Relaxed crystal structures

Mn3Ga4Ge2 (C2), relaxed in r2SCAN:
{"group": "C2", "cell": {"a": 4.841, "b": 8.53, "c": 13.294, "beta": 99.16}, "sites": [["Mn", "2a", 0, 0, 0], ["Mn", "2b", 0, 0.2442, 0.5], ["Mn", "4c", 0.161, 0.7595, 0.8334], ["Mn", "4c", 0.1773, 0.5013, 0.3363], ["Ga", "2a", 0, 0.3282, 0], ["Ga", "2a", 0, 0.6731, 0], ["Ga", "4c", 0.16, 0.429, 0.8329], ["Ga", "4c", 0.1744, 0.1719, 0.3315], ["Ga", "4c", 0.179, 0.8275, 0.3328], ["Ge", "2b", 0, 0.5823, 0.5], ["Ge", "2b", 0, 0.9155, 0.5], ["Ge", "4c", 0.1633, 0.0866, 0.8336]]}
